Relaxed crystal structures

CaNi3(CO3)4 (R32), relaxed in r2SCAN+U:
{"group": "R32", "cell": {"a": 9.466, "c": 7.713}, "sites": [["Ca", "3a", 0, 0, 0], ["Ni", "9d", 0.5435, 0, 0], ["C", "3b", 0, 0, 0.5], ["C", "9e", 0.4547, 0, 0.5], ["O", "9e", 0.5913, 0, 0.5], ["O", "9e", 0.8643, 0, 0.5], ["O", "18f", 0.0109, 0.2078, 0.1823]]}

Li4Ni3Fe(PO4)4 (Pm), relaxed in r2SCAN+U:
{"group": "Pm", "cell": {"a": 4.679, "b": 5.895, "c": 10.104, "beta": 90.13}, "sites": [["Li", "2c", 0, 0.2498, 0], ["Li", "2c", 0.5005, 0.2514, 0.4947], ["Ni", "1a", 0.0166, 0, 0.7193], ["Ni", "1a", 0.4825, 0, 0.2233], ["Ni", "1b", 0.9814, 0.5, 0.2733], ["Fe", "1b", 0.5271, 0.5, 0.7745], ["P", "1a", 0.5815, 0, 0.9039], ["P", "1a", 0.9172, 0, 0.4031], ["P", "1b", 0.0836, 0.5, 0.5864], ["P", "1b", 0.4149, 0.5, 0.0942], ["O", "1a", 0.2424, 0, 0.3983], ["O", "1a", 0.2563, 0, 0.8974], ["O", "1a", 0.7002, 0, 0.0462], ["O", "1a", 0.7963, 0, 0.545], ["O", "1b", 0.208, 0.5, 0.4449], ["O", "1b", 0.2926, 0.5, 0.9527], ["O", "1b", 0.7407, 0.5, 0.0977], ["O", "1b", 0.7586, 0.5, 0.5881], ["O", "2c", 0.2195, 0.2915, 0.6578], ["O", "2c", 0.2759, 0.2921, 0.1649], ["O", "2c", 0.7228, 0.2051, 0.8318], ["O", "2c", 0.7766, 0.2068, 0.3315]]}
